Relaxed crystal structures

La2MoO6 (I41/acd), relaxed in HSE06:
{"group": "I4_1/acd", "origin": 2, "cell": {"a": 5.802, "c": 32.058}, "sites": [["La", "16d", 0, 0.25, 0.5382], ["Mo", "8a", 0, 0.25, 0.375], ["O", "16e", 0.2561, 0, 0.25], ["O", "32g", 0.1671, 0.4148, 0.41]]}

Ca2ThGeMo2O12 (I41/a), relaxed in HSE06:
{"group": "I4_1/a", "origin": 2, "cell": {"a": 5.186, "c": 34.583}, "sites": [["Th", "4b", 0, 0.25, 0.625], ["Ca", "8e", 0, 0.25, 0.9572], ["Ge", "4a", 0, 0.25, 0.125], ["Mo", "8e", 0, 0.25, 0.4548], ["O", "16f", 0.2281, 0.0709, 0.1521], ["O", "16f", 0.2373, 0.115, 0.4841], ["O", "16f", 0.1581, 0.514, 0.4312]]}

Ca3Lu2Ta2Mo3O20 (C2/c), relaxed in HSE06:
{"group": "I2/a", "cell": {"a": 5.124, "b": 56.254, "c": 5.245, "beta": 92.32}, "sites": [["Mo", "4e", 0.25, 0.0248, 0], ["Ca", "4e", 0.75, 0.0258, 0.5], ["O", "8f", 0.1005, 0.0084, 0.2415], ["O", "8f", 0.4941, 0.0425, 0.1478], ["Mo", "4e", 0.25, 0.0776, 0.5], ["Ca", "4e", 0.75, 0.0769, 0], ["O", "8f", 0.498, 0.0601, 0.6467], ["O", "8f", 0.1082, 0.0941, 0.7442], ["Mo", "4e", 0.75, 0.1291, 0.5], ["Ca", "4e", 0.25, 0.129, 0], ["O", "8f", 0.6104, 0.1116, 0.735], ["O", "8f", 1.0063, 0.1457, 0.6524], ["Ta", "4e", 0.75, 0.1811, 0], ["Lu", "4e", 0.25, 0.1776, 0.5], ["O", "8f", 0.9869, 0.1615, 0.1718], ["O", "8f", 0.5387, 0.1958, 0.2498], ["Ta", "4e", 0.25, 0.2234, 0], ["Lu", "4e", 0.75, 0.2268, 0.5], ["O", "8f", 0.0411, 0.2083, 0.246], ["O", "8f", 0.4989, 0.2427, 0.1665]]}

LiLuMo2O8 (I-4), relaxed in HSE06:
{"group": "I-4", "cell": {"a": 5.095, "c": 11.024}, "sites": [["Mo", "2a", 0, 0, 0], ["Mo", "2c", 0, 0.5, 0.25], ["Li", "2b", 0, 0, 0.5], ["Lu", "2d", 0, 0.5, 0.75], ["O", "8g", 0.2455, 0.849, 0.0887], ["O", "8g", 0.2484, 0.3388, 0.1669]]}

Ca3Hf2Ge2Mo3O20 (C2/c), relaxed in HSE06:
{"group": "I2/a", "cell": {"a": 5.035, "b": 56.052, "c": 4.996, "beta": 89.42}, "sites": [["Mo", "4e", 0.25, 0.0267, 0], ["Ca", "4e", 0.75, 0.0266, 0.5], ["O", "8f", 0.0965, 0.0092, 0.248], ["O", "8f", 0.4957, 0.044, 0.1547], ["Mo", "4e", 0.25, 0.0787, 0.5], ["Ca", "4e", 0.75, 0.0799, 0], ["O", "8f", 0.5033, 0.0621, 0.6532], ["O", "8f", 0.1068, 0.0963, 0.752], ["Mo", "4e", 0.75, 0.1369, 0.5], ["Ca", "4e", 0.25, 0.1322, 0], ["O", "8f", 0.6166, 0.1175, 0.7374], ["O", "8f", 0.0303, 0.1506, 0.6618], ["Ge", "4e", 0.75, 0.1816, 0], ["Hf", "4e", 0.25, 0.1818, 0.5], ["O", "8f", 0.9832, 0.1658, 0.1939], ["O", "8f", 0.5746, 0.1967, 0.2654], ["Ge", "4e", 0.25, 0.2274, 0], ["Hf", "4e", 0.75, 0.2271, 0.5], ["O", "8f", 0.0817, 0.2121, 0.2671], ["O", "8f", 0.5183, 0.2422, 0.1663]]}

Ca3Sc2Ta2Mo3O20 (C2/c), relaxed in HSE06:
{"group": "I2/a", "cell": {"a": 5.024, "b": 56.798, "c": 5.15, "beta": 91.16}, "sites": [["Mo", "4e", 0.25, 0.0252, 0], ["Ca", "4e", 0.75, 0.0259, 0.5], ["O", "8f", 0.0955, 0.0087, 0.2444], ["O", "8f", 0.4954, 0.0428, 0.1504], ["Mo", "4e", 0.25, 0.0774, 0.5], ["Ca", "4e", 0.75, 0.0779, 0], ["O", "8f", 0.5039, 0.0606, 0.6488], ["O", "8f", 0.1084, 0.094, 0.7499], ["Mo", "4e", 0.75, 0.1331, 0.5], ["Ca", "4e", 0.25, 0.1287, 0], ["O", "8f", 0.6139, 0.1145, 0.7327], ["O", "8f", 0.0297, 0.1466, 0.6645], ["Ta", "4e", 0.75, 0.1835, 0], ["Sc", "4e", 0.25, 0.1757, 0.5], ["O", "8f", 0.9563, 0.1634, 0.2101], ["O", "8f", 0.4636, 0.1944, 0.2209], ["Ta", "4e", 0.25, 0.2215, 0], ["Sc", "4e", 0.75, 0.2313, 0.5], ["O", "8f", -0.0225, 0.2106, 0.2426], ["O", "8f", 0.5005, 0.2413, 0.1774]]}

Ca3Lu2Ta2Mo3O20 (P2/c), relaxed in HSE06:
{"group": "P2/a", "cell": {"a": 5.172, "b": 28.169, "c": 5.187, "beta": 92.29}, "sites": [["Mo", "2e", 0.25, 0.05, 0], ["Ca", "2f", 0.75, 0.0514, 0.5], ["O", "4g", 0.1021, 0.0169, 0.2426], ["O", "4g", 0.493, 0.0851, 0.1495], ["Mo", "2f", 0.25, 0.1547, 0.5], ["Ca", "2e", 0.75, 0.1539, 0], ["O", "4g", 0.4973, 0.1202, 0.6484], ["O", "4g", 0.1098, 0.1881, 0.7451], ["Mo", "2f", 0.75, 0.2584, 0.5], ["Ca", "2e", 0.25, 0.2578, 0], ["O", "4g", 0.6125, 0.2234, 0.7369], ["O", "4g", 0.0076, 0.2909, 0.6532], ["Ta", "2e", 0.75, 0.364, 0], ["Lu", "2f", 0.25, 0.354, 0.5], ["O", "4g", 0.9836, 0.3239, 0.1732], ["O", "4g", 0.5295, 0.3917, 0.256], ["Ta", "2e", 0.25, 0.4473, 0], ["Lu", "2f", 0.75, 0.4536, 0.5], ["O", "4g", 0.0142, 0.4172, 0.223], ["O", "4g", 0.4217, 0.4854, 0.246]]}

Ca3Lu2Ta2Mo3O20 (C2/c), relaxed in HSE06:
{"group": "I2/a", "cell": {"a": 5.232, "b": 57.113, "c": 5.117, "beta": 87.16}, "sites": [["Ta", "4e", 0.25, 0.0305, 0], ["Lu", "4e", 0.75, 0.0204, 0.5], ["O", "8f", 0.0996, 0.0103, 0.2538], ["O", "8f", 0.5281, 0.0407, 0.2213], ["Ta", "4e", 0.75, 0.0679, 0], ["Lu", "4e", 0.25, 0.0759, 0.5], ["O", "8f", 1.0292, 0.0572, 0.2174], ["O", "8f", 0.5882, 0.0881, 0.243], ["Mo", "4e", 0.25, 0.124, 0], ["Ca", "4e", 0.75, 0.1219, 0.5], ["O", "8f", 0.1048, 0.1072, 0.2556], ["O", "8f", 0.4917, 0.1403, 0.1421], ["Mo", "4e", 0.25, 0.1733, 0.5], ["Ca", "4e", 0.75, 0.1742, 0], ["O", "8f", 0.4918, 0.1569, 0.6447], ["O", "8f", 0.1018, 0.1906, 0.7471], ["Mo", "4e", 0.75, 0.2256, 0.5], ["Ca", "4e", 0.25, 0.2246, 0], ["O", "8f", 0.6012, 0.2081, 0.7444], ["O", "8f", 0.9916, 0.2417, 0.6496]]}
